Relaxed point defects in Sn5O6 (P21/c)

Each is one defect in a periodic cell, named by the atoms that it adds and removes. Nearby atoms may have rearranged, and its site needn't be the most stable one. Unless it was free, the lattice is the bulk crystal's, which may come from another functional.

Sn in place of one O atom (O47Sn41, charge -1, atomic moments summing to 0.6 μB), loosely relaxed in r2SCAN+rVV10:
88
Lattice="0.2077 9.6902 -5.7676 0.2077 -9.6902 -5.7676 -13.5361 0 -0.0328" pbc="T T T"
O -6.93 0.836 -10.872
Sn -4.995 0.004 -10.546
O -0.462 -1.445 -10.349
O -12.504 0.994 -9.856
Sn -7.728 -2.363 -9.668
Sn -7.658 2.408 -9.718
Sn -10.604 0.135 -9.583
O -5.81 -1.484 -9.378
O -5.712 3.233 -9.406
O -1.611 -3.261 -8.869
O -1.654 1.583 -8.838
Sn 0.26 -2.373 -8.658
O -11.408 -1.464 -8.571
Sn 0.23 2.459 -8.628
O -11.413 3.28 -8.418
O -6.997 -3.278 -7.915
O -6.991 1.502 -7.937
Sn -2.462 0.015 -7.761
Sn -2.426 4.858 -7.764
Sn -2.368 -4.828 -7.734
Sn -5.087 -2.387 -7.622
Sn -5.099 2.394 -7.577
O -0.549 -5.792 -7.527
O -0.603 -0.921 -7.46
O -0.552 3.952 -7.447
Sn -7.639 -4.997 -6.974
O -12.532 -3.255 -7.031
O -12.607 1.483 -6.977
O -12.594 6.42 -6.903
Sn -10.638 -2.363 -6.792
Sn -7.865 0.011 -6.808
Sn -7.86 4.799 -6.739
Sn -10.738 2.378 -6.631
Sn -10.681 7.327 -6.616
O -5.721 -5.814 -6.525
O -5.957 -0.901 -6.486
O -5.92 3.96 -6.497
O -1.751 -8.785 -5.978
O -1.578 -3.987 -5.969
O -1.75 0.88 -5.977
O -1.738 5.735 -5.963
Sn 0.118 -9.637 -5.752
Sn -13.197 -4.901 -5.817
Sn 0.135 -0.007 -5.761
Sn -10.447 -5.534 -5.658
Sn 0.147 4.886 -5.745
O -11.538 -0.897 -5.634
O -11.498 4.032 -5.625
O -11.486 9.002 -5.642
O -7.07 -4.113 -5.115
O -7.135 0.932 -5.064
O -7.115 5.793 -5.038
Sn -2.536 -7.219 -4.875
Sn -2.495 -2.462 -4.913
Sn -2.551 2.433 -4.88
Sn -2.538 7.299 -4.878
Sn -5.127 -4.898 -4.738
Sn -5.28 -0.034 -4.705
Sn -5.212 4.883 -4.737
O -0.679 3.366 -4.618
O -0.699 -6.291 -4.538
O -0.7 -1.426 -4.534
O -12.622 0.943 -4.138
O -12.667 5.793 -4.079
O -12.676 -3.843 -3.969
Sn -7.985 -2.604 -4.026
Sn -10.729 -0.04 -3.872
Sn -7.942 2.415 -3.862
Sn -10.798 4.845 -3.793
O -6.135 -1.589 -3.643
O -6.037 3.353 -3.619
Sn -10.871 -4.509 -3.142
O -1.853 -3.247 -3.06
O -1.814 1.521 -3.128
Sn 0.045 2.424 -2.928
Sn 0.028 -2.354 -2.836
O -11.585 3.191 -2.843
O -11.616 -1.481 -2.664
O -7.283 -3.428 -2.206
O -7.097 1.424 -2.209
Sn -2.67 0.002 -2.004
Sn -5.194 2.373 -1.953
Sn -5.367 -2.53 -1.92
O -0.816 -0.925 -1.651
Sn -10.763 1.815 -1.376
O -12.826 1.486 -1.253
Sn -7.97 -0.116 -1.13
O -6.078 -0.988 -0.746

O in place of one Sn atom (O49Sn39, charge +2), loosely relaxed in r2SCAN+rVV10:
88
Lattice="0.2077 9.6902 -5.7676 0.2077 -9.6902 -5.7676 -13.5361 0 -0.0328" pbc="T T T"
O -7.787 0.464 -10.585
O -0.347 -1.456 -10.358
Sn -5.562 0.44 -10.067
O -12.144 0.914 -9.947
O -8.926 1.096 -9.915
Sn -10.467 -0.272 -9.716
Sn -7.886 -2.32 -9.59
O -5.693 3.508 -9.348
O -6.078 -1.359 -9.166
O -1.443 1.465 -8.951
O -1.552 -3.309 -8.913
Sn -13.218 -2.467 -8.712
Sn -13.144 2.378 -8.739
O -11.321 -1.548 -8.457
O -11.321 3.307 -8.51
O -7.138 -3.371 -7.944
Sn -2.355 -4.879 -7.817
Sn -2.324 -0.045 -7.833
O -5.894 1.194 -7.818
Sn -2.348 4.877 -7.827
Sn -4.943 2.952 -7.624
O -0.505 -5.837 -7.503
Sn -5.256 -2.453 -7.549
O -0.491 -1.001 -7.482
O -0.567 3.847 -7.519
O -12.438 -3.419 -7.063
O -12.44 1.444 -7.054
O -12.493 6.252 -7.083
Sn -7.514 0.266 -6.903
Sn -7.956 4.976 -6.834
Sn -10.605 7.144 -6.835
Sn -10.6 -7.302 -6.75
Sn -7.797 -4.897 -6.664
Sn -10.606 -2.471 -6.655
Sn -10.59 2.442 -6.726
O -5.845 -5.703 -6.469
O -6.08 4.019 -6.37
O -6.116 -1.156 -6.171
O -1.623 0.859 -6.056
O -1.61 -8.854 -6.029
O -1.614 -3.995 -6.039
O -1.7 5.713 -6.039
Sn -13.288 -4.884 -5.863
Sn -13.291 -0.014 -5.848
Sn 0.186 4.815 -5.819
O -11.381 8.72 -5.702
O -11.417 -5.748 -5.649
O -11.425 -0.886 -5.627
O -11.476 3.955 -5.623
O -7.272 5.949 -5.061
O -6.957 -3.833 -5.05
Sn -2.459 -2.427 -4.978
O -7.01 1.024 -5.023
Sn -2.404 -7.299 -4.937
Sn -2.495 2.342 -4.932
Sn -2.468 7.326 -4.904
Sn -5.098 -4.766 -4.749
Sn -5.16 -0.004 -4.675
O -0.531 -6.381 -4.631
O -0.6 -1.48 -4.619
O -0.671 3.363 -4.62
Sn -5.39 5.004 -4.613
O -12.554 -3.905 -4.192
O -12.586 0.946 -4.169
O -12.613 5.797 -4.181
Sn -7.826 -2.297 -3.993
Sn -10.698 -4.868 -3.882
Sn -7.993 2.479 -3.912
Sn -10.712 0.014 -3.844
Sn -10.759 4.838 -3.835
O -6.156 3.449 -3.525
O -6.057 -1.293 -3.355
O -1.751 -3.318 -3.168
O -1.762 1.504 -3.154
Sn -13.401 -2.441 -2.994
Sn -13.428 2.395 -2.971
O -11.523 -1.591 -2.784
O -11.568 3.284 -2.755
O -7.288 -3.215 -2.147
O -7.363 1.632 -2.069
Sn -2.552 -0.061 -2.034
Sn -5.384 2.41 -1.847
O -0.683 -1.005 -1.723
Sn -5.497 -2.21 -1.546
O -12.676 1.43 -1.288
Sn -8.254 -0.042 -1.239
O -6.439 -0.703 -0.466
Sn -13.479 -0.023 -0.092

O in place of one Sn atom (O49Sn39, charge +4), loosely relaxed in r2SCAN+rVV10:
88
Lattice="0.2077 9.6902 -5.7676 0.2077 -9.6902 -5.7676 -13.5361 0 -0.0328" pbc="T T T"
O -7.84 0.571 -10.624
O -0.342 -1.461 -10.337
Sn -5.635 0.409 -10.034
O -9.005 1.173 -10.005
O -12.143 0.913 -9.934
Sn -10.478 -0.276 -9.684
Sn -7.958 -2.385 -9.601
O -5.777 3.62 -9.324
O -6.186 -1.361 -9.144
O -1.546 -3.32 -8.898
O -1.436 1.455 -8.924
Sn -13.222 -2.47 -8.683
Sn -13.135 2.369 -8.716
O -11.304 3.291 -8.492
O -11.324 -1.549 -8.423
O -7.216 -3.434 -7.96
O -6.004 1.214 -7.928
Sn -2.327 -4.898 -7.807
Sn -2.332 -0.035 -7.792
Sn -2.305 4.854 -7.786
Sn -4.985 2.954 -7.664
O -0.475 -5.848 -7.476
Sn -5.36 -2.451 -7.515
O -0.507 -1.011 -7.453
O -0.527 3.84 -7.484
O -12.435 6.251 -7.072
O -12.423 -3.431 -7.037
Sn -7.613 0.32 -6.952
O -12.414 1.423 -7.039
Sn -7.932 5.019 -6.849
Sn -10.582 7.185 -6.839
Sn -10.589 -7.281 -6.725
Sn -10.586 2.439 -6.707
Sn -7.828 -4.907 -6.626
Sn -10.611 -2.474 -6.639
O -5.921 -5.764 -6.481
O -6.105 3.998 -6.378
O -6.265 -1.125 -6.187
O -1.596 -8.852 -6.029
O -1.6 -3.998 -6.029
O -1.61 0.874 -6.031
O -1.658 5.721 -6.02
Sn -13.283 -4.891 -5.833
Sn -13.296 -0.02 -5.83
Sn -13.315 4.828 -5.825
O -11.371 8.711 -5.676
O -11.402 -5.771 -5.613
O -11.425 -0.901 -5.608
O -11.444 3.957 -5.596
O -6.91 -3.786 -5.111
O -7.055 1.092 -5.101
O -7.251 5.969 -5.081
Sn -2.399 -7.334 -4.901
Sn -2.454 -2.463 -4.941
Sn -2.453 2.379 -4.91
Sn -2.454 7.318 -4.889
Sn -5.089 -4.811 -4.813
Sn -5.216 0.035 -4.752
Sn -5.361 5.009 -4.652
O -0.548 -6.381 -4.601
O -0.614 -1.484 -4.596
O -0.628 3.379 -4.587
O -12.535 -3.909 -4.175
O -12.573 0.948 -4.156
O -12.583 5.804 -4.151
Sn -7.791 -2.288 -4.002
Sn -7.989 2.549 -3.961
Sn -10.714 0.027 -3.859
Sn -10.692 -4.872 -3.842
Sn -10.741 4.851 -3.824
O -6.14 3.465 -3.557
O -6.068 -1.234 -3.386
O -1.732 -3.344 -3.145
O -1.735 1.516 -3.133
Sn -13.388 -2.446 -2.979
Sn -13.397 2.395 -2.95
O -11.508 -1.572 -2.781
O -11.513 3.28 -2.729
O -7.241 -3.191 -2.167
O -7.362 1.629 -2.15
Sn -2.522 -0.058 -2.045
Sn -5.372 2.413 -1.904
O -0.665 -1.005 -1.71
Sn -5.485 -2.124 -1.575
O -12.614 1.416 -1.265
Sn -8.292 0.078 -1.22
O -6.495 -0.623 -0.488
Sn -13.471 -0.034 -0.07

O in place of one Sn atom (O49Sn39, charge -2), loosely relaxed in r2SCAN+rVV10:
88
Lattice="0.2077 9.6902 -5.7676 0.2077 -9.6902 -5.7676 -13.5361 0 -0.0328" pbc="T T T"
Sn -13.078 0.001 -11.553
O -7.784 0.439 -10.83
O -0.379 -1.469 -10.338
Sn -5.846 0.395 -10.178
O -12.339 0.988 -9.911
Sn -7.772 -2.645 -9.782
Sn -10.403 0.017 -9.572
O -6.011 -1.525 -9.346
O -1.506 -3.355 -8.887
O -1.521 1.483 -8.901
O -6.041 3.833 -8.918
Sn -13.185 -2.449 -8.717
Sn -13.223 2.363 -8.677
O -11.326 -1.578 -8.51
O -11.329 3.27 -8.449
O -6.632 1.156 -8.135
O -6.963 -3.568 -8.026
Sn -2.411 -4.876 -7.808
Sn -2.392 -0.032 -7.776
Sn -5.021 2.429 -7.769
Sn -5.154 -2.515 -7.717
Sn -2.369 4.875 -7.742
O -0.534 -5.856 -7.493
O -0.507 -1.002 -7.465
O -0.498 3.858 -7.472
Sn -7.587 4.525 -7.287
O -12.408 6.228 -7.104
O -12.46 -3.438 -7.048
O -12.457 1.435 -7.015
Sn -7.695 -0.05 -6.893
Sn -10.577 -2.447 -6.756
Sn -10.592 -7.342 -6.733
Sn -7.806 -4.926 -6.701
Sn -10.548 2.343 -6.656
Sn -10.535 7.277 -6.714
O -5.907 -1.098 -6.427
O -5.97 -5.9 -6.279
O -5.871 3.589 -6.287
O -1.639 -8.814 -5.98
O -1.658 -3.991 -6.017
O -1.615 0.86 -6.021
O -1.584 5.752 -5.994
Sn 0.186 -4.879 -5.854
Sn -13.297 -0.038 -5.829
Sn -13.274 4.819 -5.833
O -11.449 -5.742 -5.614
O -11.441 -0.933 -5.632
O -11.405 3.922 -5.61
O -11.4 8.83 -5.604
O -7.004 -3.763 -5.161
O -7.077 5.637 -5.194
O -7.031 0.879 -5.091
Sn -2.478 -7.273 -4.874
Sn -2.479 -2.448 -4.891
Sn -2.466 2.395 -4.915
Sn -2.481 7.269 -4.866
Sn -5.157 -0.061 -4.761
Sn -5.25 4.778 -4.722
O -0.588 -6.307 -4.566
Sn -5.277 -4.792 -4.596
O -0.607 -1.478 -4.577
O -0.582 3.352 -4.603
O -12.612 -3.851 -4.194
O -12.543 5.788 -4.169
O -12.566 0.918 -4.15
Sn -7.861 2.43 -3.994
Sn -7.965 -2.405 -3.916
Sn -10.655 -0.036 -3.869
Sn -10.976 -4.928 -3.83
Sn -10.689 4.802 -3.822
O -9.284 -4.193 -3.489
O -5.942 -1.484 -3.539
O -6.029 3.322 -3.457
O -1.721 -3.301 -3.111
O -1.737 1.506 -3.129
Sn -13.407 2.377 -2.958
Sn -13.414 -2.384 -2.908
O -11.526 -1.561 -2.745
O -11.556 3.274 -2.712
O -7.166 -3.294 -2.171
O -7.355 1.53 -2.134
Sn -2.586 -0.007 -1.985
Sn -5.377 -2.318 -1.7
O -0.703 -0.964 -1.659
Sn -5.426 2.283 -1.716
O -12.699 1.452 -1.253
Sn -8.197 -0.174 -1.231
O -6.295 -0.805 -0.693

O in place of one Sn atom (O49Sn39, charge -4), loosely relaxed in r2SCAN+rVV10:
88
Lattice="0.2077 9.6902 -5.7676 0.2077 -9.6902 -5.7676 -13.5361 0 -0.0328" pbc="T T T"
O -7.797 0.272 -10.746
O -0.391 -1.471 -10.329
Sn -5.859 0.457 -10.157
O -12.387 0.974 -9.915
Sn -7.675 -2.649 -9.592
Sn -10.454 0.053 -9.569
O -5.887 -1.46 -9.357
O -1.513 -3.327 -8.864
O -1.484 1.538 -8.862
O -5.987 3.945 -8.813
Sn -13.185 -2.423 -8.691
Sn -13.148 2.47 -8.735
O -11.331 -1.548 -8.461
O -11.248 3.286 -8.542
O -6.471 -3.729 -8.22
O -6.609 1.21 -8.112
Sn -2.337 4.869 -7.768
Sn -2.406 -4.831 -7.742
Sn -4.967 -2.4 -7.724
Sn -2.359 0.052 -7.748
Sn -5.033 2.517 -7.665
O -0.47 3.9 -7.457
O -0.549 -5.783 -7.433
O -0.513 -0.958 -7.441
Sn -7.581 4.63 -7.196
O -12.489 -3.39 -7.013
O -12.452 1.484 -7.039
O -12.496 6.336 -7.004
Sn -7.749 0.005 -6.935
Sn -10.552 2.427 -6.76
Sn -7.907 -5.072 -6.721
Sn -10.62 -2.446 -6.683
Sn -10.587 7.241 -6.703
Sn -10.507 -7.282 -6.548
O -5.995 -1.124 -6.432
O -6.094 -6.065 -6.173
O -5.964 3.636 -6.197
O -1.689 -8.861 -5.952
O -1.673 -3.915 -5.984
O -1.611 0.926 -5.98
O -1.636 5.726 -5.965
Sn -13.285 0.034 -5.816
Sn -13.282 4.856 -5.805
Sn 0.183 -4.82 -5.739
O -11.637 -5.84 -5.553
O -11.443 -0.877 -5.592
O -11.43 3.945 -5.626
O -11.426 8.786 -5.562
O -9.127 -6.018 -5.258
O -7.087 -3.828 -5.183
O -7.144 5.701 -5.226
O -7.111 0.865 -5.085
Sn -2.484 -2.375 -4.867
Sn -2.444 2.466 -4.855
Sn -2.516 -7.308 -4.838
Sn -5.199 -0.007 -4.839
Sn -2.484 7.274 -4.848
Sn -5.326 -4.826 -4.653
O -0.623 -1.402 -4.563
O -0.721 -6.249 -4.525
O -0.574 3.401 -4.545
Sn -5.361 4.829 -4.536
O -12.6 -3.839 -4.164
O -12.57 0.995 -4.131
O -12.554 5.803 -4.128
Sn -10.46 -4.939 -4.001
Sn -7.88 -2.322 -4.006
Sn -7.92 2.416 -3.93
Sn -10.698 0.043 -3.804
Sn -10.675 4.803 -3.819
O -5.953 -1.452 -3.599
O -6.025 3.194 -3.446
O -1.746 -3.262 -3.1
O -1.73 1.564 -3.083
Sn -13.378 -2.42 -2.953
Sn -13.381 2.451 -2.873
O -11.545 -1.494 -2.691
O -11.521 3.32 -2.652
O -7.23 -3.207 -2.204
O -7.421 1.49 -2.089
Sn -2.557 -0.009 -2.009
Sn -5.39 -2.273 -1.723
O -0.718 -0.988 -1.678
Sn -5.482 2.193 -1.65
Sn -8.256 -0.218 -1.178
O -12.758 1.449 -1.231
O -6.265 -0.733 -0.748
Sn -13.501 -0.015 -0.042

O in place of one Sn atom (O49Sn39, charge +3, atomic moments summing to 0.8 μB), loosely relaxed in r2SCAN+rVV10:
88
Lattice="0.2077 9.6902 -5.7676 0.2077 -9.6902 -5.7676 -13.5361 0 -0.0328" pbc="T T T"
O -7.807 0.53 -10.594
O -0.342 -1.464 -10.359
Sn -5.568 0.442 -10.04
O -8.976 1.146 -9.98
O -12.147 0.906 -9.946
Sn -10.473 -0.276 -9.704
Sn -7.918 -2.326 -9.577
O -5.697 3.501 -9.351
O -6.127 -1.336 -9.136
O -1.546 -3.32 -8.917
O -1.453 1.459 -8.946
Sn -13.216 -2.477 -8.712
Sn -13.148 2.364 -8.737
O -11.316 -1.563 -8.451
O -11.322 3.291 -8.508
O -7.176 -3.378 -7.935
Sn -2.341 -4.894 -7.826
Sn -2.325 -0.063 -7.837
O -5.829 1.199 -7.82
Sn -2.329 4.863 -7.815
Sn -4.938 2.992 -7.618
O -0.491 -5.849 -7.501
Sn -5.281 -2.456 -7.542
O -0.491 -1.013 -7.484
O -0.558 3.836 -7.514
O -12.432 -3.433 -7.059
O -12.442 1.428 -7.054
O -12.469 6.244 -7.087
Sn -7.492 0.288 -6.927
Sn -10.597 -7.289 -6.757
Sn -7.964 5.003 -6.805
Sn -10.601 7.161 -6.843
Sn -7.826 -4.888 -6.651
Sn -10.595 2.421 -6.726
Sn -10.613 -2.481 -6.65
O -5.893 -5.706 -6.474
O -6.089 4.032 -6.365
O -6.141 -1.158 -6.168
O -1.628 0.845 -6.058
O -1.599 -8.855 -6.038
O -1.614 -4.008 -6.042
O -1.688 5.71 -6.039
Sn -13.289 -4.894 -5.857
Sn -13.3 -0.026 -5.85
Sn 0.196 4.811 -5.818
O -11.377 8.713 -5.694
O -11.41 -5.766 -5.639
O -11.429 -0.899 -5.628
O -11.472 3.941 -5.623
O -6.994 -3.835 -5.036
Sn -2.462 -2.447 -4.976
O -6.995 1.041 -5.047
O -7.266 5.975 -5.047
Sn -2.404 -7.315 -4.935
Sn -2.481 2.341 -4.938
Sn -2.46 7.321 -4.904
Sn -5.125 -4.772 -4.764
Sn -5.156 -0.008 -4.688
O -0.538 -6.388 -4.627
O -0.609 -1.491 -4.618
O -0.662 3.36 -4.618
Sn -5.379 5.022 -4.613
O -12.551 -3.913 -4.192
O -12.589 0.939 -4.172
O -12.602 5.79 -4.18
Sn -7.819 -2.291 -3.959
Sn -10.704 -4.878 -3.863
Sn -10.721 0.017 -3.863
Sn -7.976 2.494 -3.941
Sn -10.751 4.835 -3.852
O -6.147 3.462 -3.534
O -6.055 -1.285 -3.357
O -1.751 -3.336 -3.167
O -1.756 1.503 -3.156
Sn -13.399 -2.449 -2.996
Sn -13.419 2.389 -2.974
O -11.519 -1.586 -2.789
O -11.546 3.278 -2.756
O -7.279 -3.208 -2.132
O -7.352 1.628 -2.101
Sn -2.542 -0.065 -2.043
Sn -5.374 2.43 -1.86
O -0.675 -1.009 -1.727
Sn -5.489 -2.184 -1.543
O -12.644 1.42 -1.288
Sn -8.254 0.024 -1.205
O -6.45 -0.663 -0.465
Sn -13.474 -0.032 -0.091

O in place of one Sn atom (O49Sn39, charge +1, atomic moments summing to 0.8 μB), loosely relaxed in r2SCAN+rVV10:
88
Lattice="0.2077 9.6902 -5.7676 0.2077 -9.6902 -5.7676 -13.5361 0 -0.0328" pbc="T T T"
O -7.826 0.477 -10.64
O -0.329 -1.442 -10.337
Sn -5.651 0.427 -10.049
O -8.96 1.108 -9.969
O -12.13 0.916 -9.921
Sn -10.458 -0.283 -9.697
Sn -7.9 -2.397 -9.639
O -5.743 3.485 -9.372
O -6.095 -1.439 -9.231
O -1.534 -3.303 -8.888
O -1.416 1.475 -8.928
Sn -13.214 -2.446 -8.684
Sn -13.118 2.394 -8.712
O -11.28 3.304 -8.505
O -11.314 -1.543 -8.428
O -7.183 -3.399 -7.951
O -6.326 1.144 -7.998
Sn -2.345 -4.869 -7.786
Sn -2.338 0.021 -7.774
Sn -2.319 4.869 -7.785
Sn -5.068 2.728 -7.682
Sn -5.291 -2.492 -7.578
O -0.485 -5.823 -7.477
O -0.502 -0.973 -7.459
O -0.49 3.869 -7.49
O -12.445 6.275 -7.077
O -12.446 -3.401 -7.035
O -12.41 1.451 -7.035
Sn -7.709 0.113 -6.885
Sn -7.927 4.927 -6.891
Sn -10.565 7.174 -6.841
Sn -10.567 -7.287 -6.73
Sn -7.831 -4.924 -6.668
Sn -10.556 2.449 -6.712
Sn -10.6 -2.472 -6.627
O -5.879 -5.715 -6.495
O -6.088 3.948 -6.418
O -6.14 -1.175 -6.224
O -1.595 -8.837 -6.008
O -1.607 -3.988 -6.007
O -1.6 0.915 -6.019
O -1.625 5.751 -6.011
Sn -13.28 -4.875 -5.837
Sn -13.286 0.01 -5.825
Sn -13.294 4.849 -5.831
O -11.371 8.727 -5.69
O -11.407 -5.742 -5.631
O -11.424 -0.88 -5.618
O -11.418 3.984 -5.61
O -7.01 -3.86 -5.054
O -7.083 0.999 -5.086
O -7.262 5.876 -5.09
Sn -2.396 -7.288 -4.902
Sn -2.452 -2.421 -4.938
Sn -2.448 2.435 -4.892
Sn -2.443 7.327 -4.891
Sn -5.129 -4.783 -4.745
Sn -5.208 0.011 -4.743
Sn -5.347 4.944 -4.702
O -0.514 -6.375 -4.607
O -0.586 -1.458 -4.602
O -0.591 3.396 -4.589
O -12.538 -3.891 -4.175
O -12.56 0.966 -4.151
O -12.565 5.831 -4.155
Sn -7.834 -2.304 -3.997
Sn -7.98 2.493 -3.963
Sn -10.681 -4.853 -3.87
Sn -10.689 0.029 -3.857
Sn -10.717 4.858 -3.816
O -6.113 3.405 -3.578
O -6.059 -1.291 -3.395
O -1.725 -3.3 -3.141
O -1.723 1.534 -3.125
Sn -13.386 -2.422 -2.976
Sn -13.392 2.415 -2.946
O -11.505 -1.562 -2.782
O -11.533 3.307 -2.732
O -7.272 -3.224 -2.165
O -7.379 1.631 -2.115
Sn -2.53 -0.033 -2.029
Sn -5.4 2.399 -1.855
O -0.66 -0.979 -1.704
Sn -5.5 -2.185 -1.565
Sn -8.286 -0.032 -1.281
O -12.649 1.448 -1.262
O -6.492 -0.699 -0.502
Sn -13.465 -0.005 -0.068

O in place of one Sn atom (O49Sn39, charge -1, atomic moments summing to 0.8 μB), loosely relaxed in r2SCAN+rVV10:
88
Lattice="0.2077 9.6902 -5.7676 0.2077 -9.6902 -5.7676 -13.5361 0 -0.0328" pbc="T T T"
Sn -13.075 0.007 -11.552
O -7.782 0.359 -10.84
O -0.373 -1.466 -10.338
Sn -5.837 0.346 -10.209
O -12.341 0.983 -9.9
Sn -7.809 -2.646 -9.793
Sn -10.407 0.026 -9.566
O -6.003 -1.581 -9.407
O -1.496 -3.347 -8.885
O -1.522 1.506 -8.892
O -6.176 3.852 -8.898
Sn -13.173 -2.447 -8.717
Sn -13.213 2.364 -8.671
O -11.313 -1.579 -8.505
O -11.316 3.265 -8.446
O -6.959 -3.607 -8.075
O -6.675 1.117 -8.144
Sn -2.38 -4.877 -7.804
Sn -2.366 -0.03 -7.779
Sn -5.108 2.417 -7.808
Sn -5.164 -2.524 -7.742
Sn -2.35 4.867 -7.744
O -0.509 -5.849 -7.481
O -0.492 -0.993 -7.468
O -0.482 3.855 -7.462
Sn -7.528 4.646 -7.314
O -12.393 6.231 -7.093
O -12.45 -3.431 -7.042
O -12.428 1.434 -7.008
Sn -7.744 -0.062 -6.887
Sn -10.576 -7.351 -6.727
Sn -7.83 -4.934 -6.743
Sn -10.574 -2.445 -6.748
Sn -10.551 2.352 -6.658
Sn -10.532 7.282 -6.691
O -5.963 -1.127 -6.454
O -6.005 -5.902 -6.275
O -6.002 3.539 -6.304
O -1.634 -8.805 -5.98
O -1.638 -3.996 -6.009
O -1.601 0.869 -6.021
O -1.575 5.749 -5.994
Sn -13.319 -4.872 -5.874
Sn -13.291 -0.036 -5.823
Sn -13.264 4.824 -5.826
O -11.393 -5.724 -5.596
O -11.437 -0.93 -5.626
O -11.395 3.919 -5.602
O -11.398 8.838 -5.595
O -7.178 5.59 -5.266
O -7.083 -3.779 -5.156
O -7.067 0.864 -5.1
Sn -2.454 -7.248 -4.88
Sn -2.454 -2.454 -4.884
Sn -2.449 2.409 -4.919
Sn -2.46 7.273 -4.871
Sn -5.173 -0.052 -4.824
Sn -5.323 4.742 -4.74
O -0.556 -6.3 -4.562
Sn -5.346 -4.791 -4.593
O -0.591 -1.481 -4.573
O -0.571 3.36 -4.595
O -12.56 -3.838 -4.185
O -12.53 5.789 -4.163
O -12.557 0.923 -4.145
Sn -7.903 2.396 -3.978
Sn -7.965 -2.373 -3.911
Sn -10.66 -0.034 -3.867
Sn -10.939 -4.928 -3.803
Sn -10.68 4.801 -3.81
O -5.966 -1.453 -3.578
O -6.063 3.297 -3.47
O -9.277 -4.211 -3.201
O -1.691 -3.318 -3.114
O -1.73 1.521 -3.131
Sn -13.396 2.384 -2.951
Sn -13.397 -2.382 -2.9
O -11.513 -1.551 -2.726
O -11.543 3.275 -2.699
O -7.11 -3.229 -2.175
O -7.373 1.525 -2.12
Sn -2.572 0.008 -1.989
Sn -5.29 -2.244 -1.753
O -0.7 -0.96 -1.66
Sn -5.44 2.283 -1.711
Sn -8.18 -0.205 -1.25
O -12.689 1.459 -1.244
O -6.243 -0.77 -0.728

O in place of one Sn atom (O49Sn39, charge -3, atomic moments summing to 0.7 μB), loosely relaxed in r2SCAN+rVV10:
88
Lattice="0.2077 9.6902 -5.7676 0.2077 -9.6902 -5.7676 -13.5361 0 -0.0328" pbc="T T T"
O -7.715 0.401 -10.807
O -0.37 -1.48 -10.366
Sn -5.781 0.319 -10.153
O -12.356 1.005 -9.974
Sn -7.807 -2.676 -9.751
Sn -10.437 0.029 -9.624
O -6.001 -1.6 -9.334
O -1.511 -3.342 -8.903
O -1.487 1.504 -8.91
O -6.016 3.749 -8.919
Sn -13.169 2.431 -8.753
Sn -13.176 -2.451 -8.735
O -11.324 -1.57 -8.528
O -11.293 3.333 -8.524
O -6.552 1.085 -8.101
O -7.011 -3.581 -7.955
Sn -2.379 -4.873 -7.8
Sn -2.367 -0.012 -7.811
Sn -4.968 2.405 -7.762
Sn -2.336 4.878 -7.8
Sn -5.181 -2.565 -7.675
O -0.513 -5.826 -7.505
O -0.493 -0.99 -7.497
O -0.475 3.881 -7.5
Sn -7.547 4.492 -7.201
O -12.456 -3.412 -7.054
O -12.442 1.461 -7.084
O -12.405 6.294 -7.071
Sn -7.712 -0.058 -6.885
Sn -10.629 -7.373 -6.772
Sn -10.582 -2.434 -6.757
Sn -10.539 2.402 -6.768
Sn -10.472 7.213 -6.791
Sn -7.926 -4.953 -6.679
O -5.965 -1.172 -6.378
O -6.072 -5.894 -6.258
O -5.79 3.608 -6.285
O -1.633 -8.825 -6.003
O -1.63 -3.96 -6.035
O -1.611 0.862 -6.036
O -1.592 5.748 -6.025
Sn -13.316 -4.858 -5.855
Sn -13.274 -0.007 -5.881
Sn -13.261 4.845 -5.869
O -11.559 -5.872 -5.695
O -11.42 -0.896 -5.651
O -11.4 3.944 -5.654
O -11.397 8.85 -5.633
O -7.048 0.879 -5.089
O -7.129 5.549 -5.146
O -7.275 -3.902 -4.988
Sn -2.49 -7.294 -4.876
Sn -2.425 -2.413 -4.91
Sn -2.465 2.407 -4.946
Sn -2.465 7.273 -4.894
Sn -5.183 -0.083 -4.76
Sn -5.254 4.766 -4.668
O -0.659 -6.261 -4.575
Sn -5.402 -4.761 -4.578
O -0.548 -1.478 -4.623
O -0.596 3.379 -4.638
O -12.466 -3.887 -4.205
O -12.574 0.965 -4.212
O -12.556 5.765 -4.164
Sn -10.646 -4.938 -3.977
Sn -10.684 0.021 -3.872
Sn -7.886 2.396 -3.946
Sn -10.687 4.803 -3.859
Sn -8.066 -2.392 -3.752
O -5.963 -1.481 -3.511
O -6.027 3.279 -3.444
O -1.656 -3.321 -3.168
O -1.744 1.529 -3.155
Sn -13.334 -2.421 -2.968
Sn -13.416 2.413 -2.995
O -11.544 3.253 -2.781
O -9.78 -3.638 -2.656
O -11.556 -1.439 -2.699
O -7.077 -3.364 -2.147
O -7.342 1.479 -2.11
Sn -2.562 -0.009 -2.014
Sn -5.303 -2.329 -1.727
O -0.723 -1.007 -1.708
Sn -5.45 2.301 -1.66
O -12.721 1.414 -1.341
Sn -8.156 -0.231 -1.194
O -6.247 -0.87 -0.665
Sn -13.479 -0.031 -0.079
